Relaxed structures from a DFT study of Al at the coincidence interface of Ir(111) with β-Si3N4(0001)

They can include metastable forms and reference structures, such as a clean host or a free molecule. Learned potentials proposed many of the starting structures, and made any amorphous part.

A periodic cell (AlIr124N96Si72), relaxed in r2SCAN with the first 67 atoms held:
293
Lattice="13.5935 0 0 -6.7967 11.7723 0 -0.6622 -0.2067 22.9038" pbc="T T T"
Ir -0.175 1.789 1.442
Ir 5.171 1.795 1.435
Ir 10.735 1.868 1.389
Ir 0.954 4.197 1.37
Ir -2.969 6.338 1.383
Ir -3.002 11.196 1.44
Ir -0.253 11.193 1.434
Ir 9.219 4.051 1.47
Ir 7.773 6.46 1.53
Ir -0.32 6.565 1.455
Ir 2.485 6.605 1.521
Ir 5.256 11.116 1.526
Ir -1.621 4.132 1.635
Ir 3.691 4.161 1.587
Ir 6.486 4.155 1.584
Ir -4.312 8.729 1.578
Ir 1.13 8.877 1.57
Ir 3.842 8.855 1.643
Ir -5.702 11.151 1.582
Ir 2.544 11.29 1.57
Ir 2.469 1.737 1.694
Ir 7.839 1.787 1.68
Ir 5.148 6.513 1.658
Ir 6.515 8.815 1.656
Ir -1.596 8.893 1.679
Si 2.797 -0.15 20.997
N 4.523 0.003 20.964
N 11.264 1.145 21
N 2.027 1.412 20.97
N 6.979 1.462 20.963
Si 5.244 1.575 20.997
N 0.154 5.288 21.009
N 8.917 5.367 21.014
N -2.249 8.92 20.965
N 1.953 9.21 21.017
N 6.962 9.413 21.047
Si -1.275 10.36 20.984
Si -1.239 2.528 21.108
Si 9.57 3.732 21.108
N 4.636 4.958 21.062
Si -1.589 5.54 21.111
Si 5.614 6.447 21.135
Si 2.742 7.613 21.112
Si 5.185 9.518 21.121
N -2.284 3.933 21.216
N 4.514 7.858 21.194
N 8.872 -0.081 22.366
Si 10.645 0.282 22.378
Si 7.887 1.444 22.43
Si 1.595 2.211 22.436
N 4.719 2.359 22.413
N 2.426 3.825 22.381
Si 4.23 4.003 22.446
Si 1.222 5.179 22.379
Si 8.481 6.345 22.387
N 6.786 6.453 22.375
N 2.162 6.594 22.355
N -4.546 8.063 22.375
Si -2.733 8.147 22.429
Si -5.604 9.538 22.435
Si 1.342 10.043 22.408
N -0.333 10.408 22.403
N 4.593 10.528 22.363
N -4.419 10.777 22.409
N -0.151 2.511 22.5
N 9.013 2.805 22.5
N -2.12 6.487 22.5
Ir 11.981 1.028 3.636
Ir 1.071 5.693 3.63
Ir 9.273 5.689 3.645
Ir 3.866 0.971 3.736
Ir 6.497 0.971 3.743
Ir 5.146 3.343 3.743
Ir 1.109 10.445 3.741
Ir -1.623 10.464 3.741
Ir 1.068 0.994 3.797
Ir 9.279 1.034 3.809
Ir -0.257 3.34 3.786
Ir 2.429 3.343 3.835
Ir 7.905 3.368 3.786
Ir 10.619 3.362 3.809
Ir -1.613 5.691 3.797
Ir 3.772 5.711 3.778
Ir 6.522 5.684 3.798
Ir -2.971 8.032 3.807
Ir -0.249 8.05 3.771
Ir 7.907 8.03 3.766
Ir 2.437 8.076 3.771
Ir 5.168 8.065 3.826
Ir -4.333 10.4 3.756
Ir 6.55 10.423 3.805
Ir 3.839 10.455 3.765
Ir 7.907 0.226 5.939
Ir -0.277 0.21 6.015
Ir 2.442 0.2 5.96
Ir 5.164 0.219 5.989
Ir 10.633 0.205 5.984
Ir -1.623 2.549 5.975
Ir 1.087 2.56 6.019
Ir 3.811 2.558 5.983
Ir 6.544 2.566 5.97
Ir 9.264 2.589 6.01
Ir -3.001 4.939 5.983
Ir -0.256 4.927 5.953
Ir 2.449 4.93 5.98
Ir 5.161 4.91 5.954
Ir 7.887 4.938 5.99
Ir -4.363 7.267 5.958
Ir -1.612 7.262 5.958
Ir 1.123 7.274 5.975
Ir 3.798 7.278 6.012
Ir 6.527 7.269 6.021
Ir -5.697 9.626 5.985
Ir -2.991 9.622 5.957
Ir -0.265 9.632 5.953
Ir 2.457 9.64 5.969
Ir 5.185 9.633 6.028
Ir -0.252 6.49 8.143
Ir -1.629 8.821 8.121
Ir 1.094 8.836 8.141
Ir -2.984 11.179 8.136
Ir -0.192 11.25 8.143
Ir 2.473 1.768 8.225
Ir 5.185 1.785 8.182
Ir 7.915 1.794 8.186
Ir 10.651 1.795 8.22
Ir -1.607 4.149 8.152
Ir 1.088 4.144 8.207
Ir 3.802 4.134 8.167
Ir 6.529 4.132 8.182
Ir 9.258 4.161 8.22
Ir -3.049 6.534 8.2
Ir 5.15 6.459 8.191
Ir -4.349 8.831 8.231
Ir 3.793 8.833 8.194
Ir 6.519 8.845 8.227
Ir -5.71 11.228 8.228
Ir 2.478 11.202 8.151
Ir -0.258 1.763 8.265
Ir 7.899 6.519 8.262
Ir 5.176 11.171 8.327
Ir 2.417 6.472 8.352
Ir -1.676 5.817 10.246
Ir -1.481 10.399 10.176
Ir 9.294 0.991 10.326
Ir -0.289 8.031 10.293
Ir 5.077 7.992 10.338
Ir 1.166 10.382 10.35
Ir -4.343 10.466 10.346
Ir 3.961 0.893 10.39
Ir 6.712 0.981 10.441
Ir -0.275 3.293 10.39
Al 2.471 3.338 10.37
Ir 5.223 3.265 10.409
Ir 7.949 3.361 10.42
Ir 10.67 3.421 10.422
Ir 6.52 5.676 10.384
Ir 11.913 0.944 10.49
Ir 1.191 1.119 10.493
Ir 3.774 5.531 10.479
Ir 9.205 5.807 10.503
Ir 7.849 8.108 10.494
Ir 6.569 10.405 10.502
Ir 0.967 5.635 10.579
Ir -2.942 8.21 10.589
Ir 2.31 7.99 10.669
Ir 3.786 10.355 10.669
N 2.166 9.655 11.967
Si 5.172 1.828 12.418
N 7.008 9.305 12.365
Si 5.243 9.517 12.447
Si -1.44 10.385 12.444
N 4.321 0.196 12.489
N 11.584 1.091 12.511
N 1.691 1.244 12.51
N 6.807 1.33 12.508
Si -1.173 2.581 12.498
Si 9.371 3.757 12.456
N -2.402 3.868 12.51
N 0.146 5.441 12.526
N 8.985 5.414 12.524
Si -1.576 5.525 12.5
Si 5.783 6.299 12.469
Si 3.222 6.891 12.512
N 4.777 7.815 12.471
N -2.346 8.901 12.493
Si -4.214 11.559 12.45
N 4.251 5.397 12.648
Si 1.545 10.219 13.643
N 9.074 0.046 13.683
N -0.247 10.324 13.746
Si 10.861 0.213 13.783
Si 7.952 1.416 13.778
Si 1.462 2.297 13.83
N 2.201 3.91 13.763
N -4.575 7.863 13.835
Si -5.587 9.288 13.815
N 4.71 2.635 13.884
N 8.944 2.871 13.879
Si 3.912 4.186 13.892
Si 1.152 5.338 13.874
Si 8.383 6.247 13.877
N -2.102 6.41 13.908
N 2.238 6.742 13.914
Si -2.826 8.015 13.854
N 4.755 10.356 13.883
N -4.574 10.689 13.907
N -0.239 2.625 13.955
N 6.631 6.317 13.95
N 2.005 9.315 15.141
N 4.518 0.015 15.212
Si -1.231 10.33 15.237
N 11.321 1.05 15.275
N 2.002 1.445 15.282
N 6.991 1.444 15.266
Si 5.231 1.658 15.266
Si -1.264 2.509 15.333
Si 9.516 3.739 15.305
N -2.316 3.928 15.3
N 4.485 5.002 15.337
N 0.18 5.39 15.328
N 8.831 5.364 15.328
Si -1.588 5.549 15.331
Si 5.557 6.409 15.333
Si 2.732 7.691 15.269
N 4.509 7.851 15.252
N -2.269 8.888 15.285
N 6.997 9.286 15.274
Si 5.242 9.472 15.302
Si -4.056 11.599 15.287
Si 1.532 10.16 16.637
N 9.044 0.006 16.669
Si 10.809 0.191 16.703
Si 7.993 1.439 16.694
Si 1.516 2.319 16.717
N 4.749 2.511 16.72
N 9.023 2.885 16.747
N 2.238 3.946 16.727
Si 1.196 5.391 16.736
Si 8.322 6.233 16.743
N 2.216 6.851 16.725
N -4.553 7.857 16.733
Si -2.787 8.043 16.721
Si -5.599 9.289 16.716
N -0.235 10.317 16.671
N 4.744 10.341 16.735
N -4.568 10.74 16.721
N -0.254 2.486 16.762
Si 4.004 4.126 16.755
N -2.061 6.422 16.766
N 6.55 6.406 16.766
N 4.516 0.006 18.116
N 11.319 1.044 18.15
N 2.006 1.447 18.15
N 7.009 1.456 18.139
Si 5.236 1.63 18.145
N -2.266 8.894 18.148
N 2.013 9.295 18.108
Si -1.232 10.343 18.12
Si -4.051 11.595 18.148
Si -1.246 2.493 18.198
Si 9.54 3.745 18.19
N -2.288 3.93 18.218
N 4.527 4.98 18.192
N 0.204 5.397 18.173
N 8.8 5.358 18.177
Si -1.566 5.553 18.201
Si 5.558 6.429 18.208
Si 2.745 7.677 18.172
N 4.51 7.859 18.197
N 6.996 9.315 18.164
Si 5.226 9.481 18.186
N 9.05 0.001 19.613
Si 10.814 0.195 19.586
Si 8.011 1.447 19.571
Si 1.519 2.32 19.584
N -0.253 2.482 19.639
N 4.746 2.496 19.582
N 9.039 2.897 19.636
N 2.253 3.944 19.645
Si 4.035 4.119 19.626
Si 1.201 5.38 19.599
Si 8.319 6.231 19.605
N -2.049 6.415 19.642
N 6.56 6.431 19.635
N 2.248 6.809 19.608
N -4.56 7.859 19.637
Si -2.786 8.034 19.579
Si -5.607 9.312 19.606
Si 1.522 10.143 19.566
N -0.237 10.332 19.555
N 4.727 10.346 19.617
N -4.554 10.737 19.581

A periodic cell (AlIr124N96Si72), relaxed in r2SCAN with the first 67 atoms held:
293
Lattice="13.5935 0 0 -6.7967 11.7723 0 -0.6622 -0.2067 22.9038" pbc="T T T"
Ir -0.175 1.789 1.442
Ir 5.171 1.795 1.435
Ir 10.735 1.868 1.389
Ir 0.954 4.197 1.37
Ir -2.969 6.338 1.383
Ir -3.002 11.196 1.44
Ir -0.253 11.193 1.434
Ir 9.219 4.051 1.47
Ir 7.773 6.46 1.53
Ir -0.32 6.565 1.455
Ir 2.485 6.605 1.521
Ir 5.256 11.116 1.526
Ir -1.621 4.132 1.635
Ir 3.691 4.161 1.587
Ir 6.486 4.155 1.584
Ir -4.312 8.729 1.578
Ir 1.13 8.877 1.57
Ir 3.842 8.855 1.643
Ir -5.702 11.151 1.582
Ir 2.544 11.29 1.57
Ir 2.469 1.737 1.694
Ir 7.839 1.787 1.68
Ir 5.148 6.513 1.658
Ir 6.515 8.815 1.656
Ir -1.596 8.893 1.679
Si 2.797 -0.15 20.997
N 4.523 0.003 20.964
N 11.264 1.145 21
N 2.027 1.412 20.97
N 6.979 1.462 20.963
Si 5.244 1.575 20.997
N 0.154 5.288 21.009
N 8.917 5.367 21.014
N -2.249 8.92 20.965
N 1.953 9.21 21.017
N 6.962 9.413 21.047
Si -1.275 10.36 20.984
Si -1.239 2.528 21.108
Si 9.57 3.732 21.108
N 4.636 4.958 21.062
Si -1.589 5.54 21.111
Si 5.614 6.447 21.135
Si 2.742 7.613 21.112
Si 5.185 9.518 21.121
N -2.284 3.933 21.216
N 4.514 7.858 21.194
N 8.872 -0.081 22.366
Si 10.645 0.282 22.378
Si 7.887 1.444 22.43
Si 1.595 2.211 22.436
N 4.719 2.359 22.413
N 2.426 3.825 22.381
Si 4.23 4.003 22.446
Si 1.222 5.179 22.379
Si 8.481 6.345 22.387
N 6.786 6.453 22.375
N 2.162 6.594 22.355
N -4.546 8.063 22.375
Si -2.733 8.147 22.429
Si -5.604 9.538 22.435
Si 1.342 10.043 22.408
N -0.333 10.408 22.403
N 4.593 10.528 22.363
N -4.419 10.777 22.409
N -0.151 2.511 22.5
N 9.013 2.805 22.5
N -2.12 6.487 22.5
Ir 11.98 1.027 3.636
Ir 1.072 5.693 3.63
Ir 9.274 5.687 3.648
Ir 3.863 0.975 3.742
Ir 6.496 0.972 3.744
Ir 5.147 3.346 3.749
Ir 1.105 10.446 3.734
Ir -1.623 10.467 3.737
Ir 1.07 0.992 3.797
Ir 9.277 1.037 3.809
Ir -0.263 3.35 3.799
Ir 2.429 3.345 3.83
Ir 7.902 3.369 3.79
Ir 10.618 3.366 3.808
Ir -1.616 5.702 3.784
Ir 3.773 5.71 3.783
Ir 6.528 5.686 3.79
Ir -2.969 8.032 3.809
Ir -0.251 8.049 3.777
Ir 7.905 8.027 3.77
Ir 2.435 8.075 3.768
Ir 5.169 8.061 3.825
Ir -4.33 10.392 3.754
Ir 3.836 10.449 3.773
Ir 6.548 10.422 3.801
Ir 7.904 0.226 5.939
Ir -3.001 9.634 5.942
Ir 2.469 9.649 5.945
Ir -0.279 0.206 6.016
Ir 2.433 0.216 5.97
Ir 5.166 0.217 5.99
Ir 10.631 0.208 5.989
Ir -1.63 2.541 5.973
Ir 1.08 2.554 6.01
Ir 3.81 2.558 5.981
Ir 6.544 2.568 5.972
Ir 9.265 2.59 6.011
Ir -2.989 4.939 5.988
Ir -0.244 4.905 5.958
Ir 2.447 4.935 5.972
Ir 5.152 4.904 5.973
Ir 7.887 4.941 5.99
Ir -4.359 7.268 5.957
Ir -1.605 7.263 5.966
Ir 1.121 7.277 5.986
Ir 3.795 7.282 6.014
Ir 6.527 7.269 6.02
Ir -5.699 9.628 5.981
Ir -0.264 9.63 5.959
Ir 5.185 9.632 6.026
Ir -0.254 6.494 8.146
Ir -1.628 8.831 8.125
Ir 1.093 8.85 8.136
Ir -2.985 11.177 8.129
Ir -0.193 11.248 8.144
Ir 2.469 1.757 8.231
Ir 5.187 1.785 8.179
Ir 7.911 1.799 8.188
Ir 10.645 1.795 8.221
Ir 1.091 4.145 8.202
Ir 3.796 4.14 8.18
Ir 6.536 4.136 8.184
Ir -1.605 4.154 8.158
Ir 9.264 4.166 8.229
Ir -3.04 6.549 8.209
Ir 5.149 6.466 8.188
Ir -4.354 8.833 8.235
Ir 3.787 8.838 8.195
Ir 6.518 8.847 8.226
Ir -5.714 11.218 8.222
Ir 2.473 11.199 8.151
Ir -0.277 1.759 8.255
Ir 7.903 6.522 8.263
Ir 5.166 11.167 8.326
Ir 2.405 6.489 8.353
Ir -1.671 5.819 10.248
Ir -1.491 10.425 10.172
Ir 9.288 1.003 10.33
Ir 2.45 3.335 10.335
Al -0.296 8.027 10.318
Ir 5.082 7.992 10.332
Ir -4.33 10.458 10.342
Ir 3.915 0.918 10.398
Ir 6.709 0.978 10.439
Ir -0.248 3.268 10.41
Ir 5.212 3.29 10.408
Ir 7.935 3.362 10.417
Ir 10.677 3.415 10.421
Ir 6.531 5.681 10.389
Ir 1.142 10.387 10.353
Ir 11.897 0.929 10.486
Ir 1.163 1.05 10.5
Ir 3.799 5.561 10.481
Ir 9.223 5.818 10.507
Ir 7.826 8.108 10.507
Ir -2.935 8.181 10.546
Ir 6.576 10.424 10.505
Ir 0.99 5.6 10.577
Ir 2.249 7.99 10.676
Ir 3.779 10.341 10.653
N 2.161 9.654 11.965
Si 5.172 1.828 12.413
N 7.008 9.303 12.359
Si 5.238 9.518 12.439
Si -1.435 10.377 12.44
N 4.323 0.195 12.493
N 11.576 1.085 12.508
N 1.693 1.232 12.5
N 6.808 1.337 12.503
Si -1.177 2.571 12.499
Si 9.378 3.757 12.453
N -2.397 3.863 12.508
N 0.157 5.4 12.526
N 8.988 5.413 12.522
Si -1.565 5.519 12.498
Si 5.779 6.307 12.471
Si 3.209 6.896 12.506
N 4.769 7.819 12.465
N -2.326 8.89 12.487
Si -4.205 11.548 12.454
N 4.251 5.401 12.649
Si 1.546 10.219 13.643
N 9.073 0.046 13.681
N -0.245 10.325 13.748
Si 10.858 0.21 13.783
Si 7.953 1.417 13.775
Si 1.464 2.292 13.822
N 2.205 3.903 13.773
N -4.571 7.861 13.829
Si -2.819 8.014 13.845
Si -5.586 9.282 13.814
N 4.712 2.632 13.879
N 8.946 2.871 13.876
Si 3.914 4.184 13.887
Si 1.158 5.326 13.879
Si 8.384 6.247 13.875
N 6.632 6.322 13.949
N -2.092 6.407 13.905
N 2.236 6.735 13.918
N 4.755 10.354 13.879
N -4.572 10.683 13.908
N -0.238 2.612 13.951
N 2.006 9.313 15.141
N 4.519 0.013 15.211
Si -1.23 10.327 15.236
N 11.32 1.047 15.274
N 2.003 1.441 15.277
N 6.992 1.443 15.264
Si 5.232 1.657 15.263
Si -1.262 2.505 15.332
Si 9.517 3.738 15.303
N -2.314 3.925 15.298
N 4.489 4.999 15.334
N 0.182 5.383 15.33
N 8.832 5.362 15.326
Si -1.586 5.546 15.33
Si 5.557 6.407 15.332
Si 2.731 7.687 15.269
N 4.509 7.849 15.251
N -2.268 8.886 15.282
N 6.997 9.283 15.271
Si 5.241 9.47 15.299
Si -4.055 11.596 15.287
Si 1.532 10.158 16.637
N 9.044 0.005 16.668
Si 10.809 0.189 16.702
Si 7.994 1.438 16.693
Si 1.518 2.317 16.713
N 4.749 2.508 16.717
N 9.024 2.884 16.746
N 2.24 3.944 16.728
Si 1.197 5.388 16.737
Si 8.322 6.232 16.742
N 2.216 6.849 16.726
N -4.552 7.855 16.73
Si -2.786 8.041 16.718
Si -5.599 9.287 16.715
N -0.235 10.316 16.671
N 4.745 10.339 16.732
N -4.568 10.738 16.721
N -0.253 2.482 16.76
Si 4.006 4.124 16.753
N -2.061 6.42 16.764
N 6.55 6.405 16.766
N 4.516 0.005 18.115
N 11.32 1.043 18.149
N 2.006 1.445 18.148
N 7.009 1.456 18.138
Si 5.236 1.628 18.143
N -2.266 8.892 18.147
N 2.013 9.294 18.108
Si -1.232 10.341 18.12
Si -4.05 11.594 18.147
Si -1.245 2.491 18.197
Si 9.54 3.744 18.189
N -2.287 3.928 18.217
N 4.528 4.978 18.191
N 0.204 5.395 18.174
N 8.8 5.357 18.176
Si -1.565 5.551 18.2
Si 5.558 6.428 18.208
Si 2.746 7.676 18.172
N 4.511 7.858 18.197
N 6.997 9.314 18.163
Si 5.226 9.48 18.185
N 9.05 0 19.613
Si 10.815 0.194 19.585
Si 8.011 1.446 19.57
Si 1.519 2.319 19.582
N -0.253 2.481 19.639
N 4.747 2.495 19.581
N 9.039 2.896 19.635
N 2.253 3.943 19.645
Si 4.036 4.118 19.625
Si 1.201 5.379 19.599
Si 8.32 6.23 19.605
N -2.049 6.415 19.641
N 6.56 6.431 19.635
N 2.248 6.808 19.608
N -4.559 7.859 19.637
Si -2.786 8.033 19.579
Si -5.606 9.312 19.606
Si 1.522 10.142 19.566
N -0.237 10.331 19.555
N 4.727 10.345 19.616
N -4.554 10.737 19.581

A periodic cell (AlIr124N96Si72), relaxed in r2SCAN with the first 67 atoms held:
293
Lattice="13.5935 0 0 -6.7967 11.7723 0 -0.6622 -0.2067 22.9038" pbc="T T T"
Ir -0.175 1.789 1.442
Ir 5.171 1.795 1.435
Ir 10.735 1.868 1.389
Ir 0.954 4.197 1.37
Ir -2.969 6.338 1.383
Ir -3.002 11.196 1.44
Ir -0.253 11.193 1.434
Ir 9.219 4.051 1.47
Ir 7.773 6.46 1.53
Ir -0.32 6.565 1.455
Ir 2.485 6.605 1.521
Ir 5.256 11.116 1.526
Ir -1.621 4.132 1.635
Ir 3.691 4.161 1.587
Ir 6.486 4.155 1.584
Ir -4.312 8.729 1.578
Ir 1.13 8.877 1.57
Ir 3.842 8.855 1.643
Ir -5.702 11.151 1.582
Ir 2.544 11.29 1.57
Ir 2.469 1.737 1.694
Ir 7.839 1.787 1.68
Ir 5.148 6.513 1.658
Ir 6.515 8.815 1.656
Ir -1.596 8.893 1.679
Si 2.797 -0.15 20.997
N 4.523 0.003 20.964
N 11.264 1.145 21
N 2.027 1.412 20.97
N 6.979 1.462 20.963
Si 5.244 1.575 20.997
N 0.154 5.288 21.009
N 8.917 5.367 21.014
N -2.249 8.92 20.965
N 1.953 9.21 21.017
N 6.962 9.413 21.047
Si -1.275 10.36 20.984
Si -1.239 2.528 21.108
Si 9.57 3.732 21.108
N 4.636 4.958 21.062
Si -1.589 5.54 21.111
Si 5.614 6.447 21.135
Si 2.742 7.613 21.112
Si 5.185 9.518 21.121
N -2.284 3.933 21.216
N 4.514 7.858 21.194
N 8.872 -0.081 22.366
Si 10.645 0.282 22.378
Si 7.887 1.444 22.43
Si 1.595 2.211 22.436
N 4.719 2.359 22.413
N 2.426 3.825 22.381
Si 4.23 4.003 22.446
Si 1.222 5.179 22.379
Si 8.481 6.345 22.387
N 6.786 6.453 22.375
N 2.162 6.594 22.355
N -4.546 8.063 22.375
Si -2.733 8.147 22.429
Si -5.604 9.538 22.435
Si 1.342 10.043 22.408
N -0.333 10.408 22.403
N 4.593 10.528 22.363
N -4.419 10.777 22.409
N -0.151 2.511 22.5
N 9.013 2.805 22.5
N -2.12 6.487 22.5
Ir 11.967 1.022 3.646
Ir 1.067 5.699 3.646
Ir 9.264 5.687 3.648
Ir 3.853 0.97 3.746
Ir 6.485 0.971 3.741
Ir 5.136 3.346 3.747
Ir -4.34 10.389 3.743
Ir 1.097 10.443 3.742
Ir -1.632 10.463 3.748
Ir 1.064 0.99 3.799
Ir 9.258 1.027 3.819
Ir -0.271 3.34 3.782
Ir 2.417 3.345 3.827
Ir 7.891 3.368 3.788
Ir 10.61 3.361 3.804
Ir -1.626 5.698 3.794
Ir 3.765 5.712 3.783
Ir 6.518 5.688 3.792
Ir -2.98 8.03 3.805
Ir 7.897 8.03 3.771
Ir -0.259 8.052 3.773
Ir 2.427 8.079 3.772
Ir 5.159 8.063 3.828
Ir 3.829 10.449 3.768
Ir 6.54 10.419 3.801
Ir 7.887 0.224 5.941
Ir -1.624 7.247 5.947
Ir -0.306 0.207 6.003
Ir 2.407 0.219 5.954
Ir 5.157 0.214 6.005
Ir 10.61 0.201 5.99
Ir -1.646 2.545 5.98
Ir 1.062 2.557 6.004
Ir 3.796 2.555 5.982
Ir 6.529 2.562 5.971
Ir 9.247 2.588 6.002
Ir -3.009 4.932 5.988
Ir -0.262 4.907 5.965
Ir 2.437 4.93 5.97
Ir 5.136 4.904 5.973
Ir 7.872 4.936 5.992
Ir -4.377 7.267 5.957
Ir 1.103 7.275 5.983
Ir 3.778 7.285 6.016
Ir 6.509 7.265 6.017
Ir -5.714 9.629 5.982
Ir -3.005 9.62 5.956
Ir -0.28 9.637 5.973
Ir 2.427 9.638 5.979
Ir 5.159 9.632 6.033
Ir -0.271 6.486 8.143
Ir -1.637 8.828 8.128
Ir -3.042 11.198 8.096
Ir 2.454 1.757 8.244
Ir 5.179 1.79 8.179
Ir 7.902 1.788 8.18
Ir 10.623 1.786 8.225
Ir -1.625 4.138 8.154
Ir 1.077 4.148 8.19
Ir 3.78 4.138 8.182
Ir 6.518 4.133 8.178
Ir 9.245 4.158 8.224
Ir -3.07 6.537 8.204
Ir 5.129 6.469 8.19
Ir -4.376 8.825 8.23
Ir 1.064 8.836 8.17
Ir 3.753 8.848 8.206
Ir 6.495 8.846 8.23
Ir -5.75 11.228 8.203
Ir -0.235 11.218 8.2
Ir 2.434 11.189 8.179
Ir -0.29 1.75 8.255
Ir 7.883 6.523 8.263
Ir 5.138 11.168 8.334
Ir 2.404 6.492 8.35
Al -1.72 10.418 10.033
Ir -1.693 5.806 10.242
Ir 9.264 0.983 10.322
Ir 2.416 3.359 10.336
Ir -0.302 7.977 10.3
Ir 5.039 7.999 10.334
Ir -4.43 10.441 10.337
Ir 3.927 0.881 10.36
Ir 6.702 1.063 10.4
Ir -0.25 3.257 10.406
Ir 5.183 3.279 10.414
Ir 7.926 3.379 10.423
Ir 10.661 3.407 10.429
Ir 6.507 5.691 10.378
Ir 11.867 0.935 10.48
Ir 1.174 1.049 10.519
Ir 0.955 5.618 10.548
Ir 3.799 5.56 10.487
Ir 9.195 5.79 10.495
Ir 7.826 8.113 10.51
Ir -2.944 8.232 10.514
Ir 6.523 10.422 10.529
Ir 2.28 8.03 10.69
Ir 0.75 10.368 10.691
Ir 3.674 10.354 10.651
N 2.138 9.651 12.027
N 4.504 0.079 12.372
Si 5.226 1.795 12.394
N -2.108 8.926 12.406
N 7.032 9.288 12.355
Si 5.256 9.526 12.428
Si -1.042 10.334 12.432
Si -4.071 11.503 12.427
N 11.612 1.087 12.506
N 1.843 1.22 12.493
N 6.876 1.373 12.497
Si -1.139 2.571 12.493
Si 9.414 3.763 12.46
N -2.361 3.864 12.514
N 0.187 5.416 12.515
N 9.017 5.414 12.516
Si -1.534 5.515 12.49
Si 5.817 6.328 12.473
Si 3.242 6.904 12.508
N 4.788 7.828 12.47
N 4.291 5.407 12.647
N 9.131 0.057 13.713
Si 1.646 10.216 13.718
Si 10.903 0.221 13.788
Si 8.001 1.424 13.781
Si 1.526 2.279 13.81
N 2.242 3.905 13.759
N -4.481 7.892 13.769
Si -2.717 8.065 13.784
Si -5.532 9.294 13.792
N -0.183 2.591 13.937
N 4.727 2.596 13.856
N 8.989 2.877 13.881
Si 3.954 4.172 13.868
Si 1.193 5.331 13.869
Si 8.45 6.274 13.862
N -2.046 6.43 13.884
N 6.689 6.351 13.943
N 2.271 6.742 13.92
N -0.122 10.325 13.88
N 4.784 10.356 13.873
N -4.492 10.678 13.893
N 4.561 0.017 15.208
N 4.558 7.842 15.25
N 2.088 9.31 15.196
N 11.366 1.054 15.277
N 2.041 1.438 15.277
N 7.029 1.452 15.262
Si 5.269 1.655 15.257
Si -1.215 2.51 15.322
Si 9.559 3.749 15.302
N -2.269 3.935 15.283
N 4.539 4.985 15.318
N 0.217 5.387 15.321
N 8.879 5.38 15.318
Si -1.549 5.561 15.315
Si 5.605 6.403 15.323
Si 2.783 7.678 15.284
N -2.217 8.898 15.265
N 7.044 9.293 15.251
Si 5.282 9.469 15.289
Si -1.187 10.341 15.275
Si -4.01 11.597 15.282
N 9.076 0.01 16.679
Si 10.843 0.192 16.699
Si 8.024 1.444 16.695
Si 1.548 2.317 16.71
N 4.777 2.508 16.709
N 9.054 2.893 16.742
N 2.27 3.944 16.718
Si 4.037 4.123 16.742
Si 1.226 5.385 16.734
Si 8.355 6.237 16.737
N 2.252 6.841 16.733
N -4.523 7.862 16.712
Si -2.756 8.047 16.698
Si -5.568 9.293 16.706
Si 1.57 10.159 16.668
N -0.2 10.32 16.708
N 4.781 10.341 16.723
N -4.535 10.741 16.715
N -0.222 2.489 16.759
N -2.03 6.427 16.751
N 6.582 6.402 16.765
N 4.535 0.006 18.118
N 11.342 1.045 18.149
N 2.025 1.446 18.149
N 7.029 1.462 18.135
Si 5.255 1.63 18.14
N -2.25 8.893 18.14
N 2.038 9.292 18.131
Si -1.214 10.342 18.134
Si -4.032 11.596 18.148
Si -1.225 2.495 18.192
Si 9.56 3.749 18.189
N -2.268 3.933 18.211
N 4.548 4.978 18.184
N 0.223 5.396 18.167
N 8.823 5.363 18.175
Si -1.546 5.556 18.192
Si 5.579 6.427 18.203
Si 2.768 7.673 18.18
N 4.532 7.858 18.195
N 7.018 9.315 18.153
Si 5.248 9.481 18.18
N 9.06 0.003 19.616
Si 10.826 0.195 19.582
Si 8.02 1.449 19.573
Si 1.528 2.32 19.582
N -0.244 2.483 19.64
N 4.757 2.497 19.577
N 9.049 2.899 19.633
N 2.263 3.944 19.642
Si 4.045 4.119 19.619
Si 1.209 5.378 19.6
Si 8.329 6.231 19.603
N -2.039 6.416 19.635
N 6.569 6.43 19.636
N 2.259 6.805 19.611
N -4.551 7.86 19.632
Si -2.777 8.034 19.572
Si -5.598 9.312 19.605
Si 1.532 10.145 19.575
N -0.227 10.332 19.568
N 4.739 10.346 19.611
N -4.546 10.737 19.578
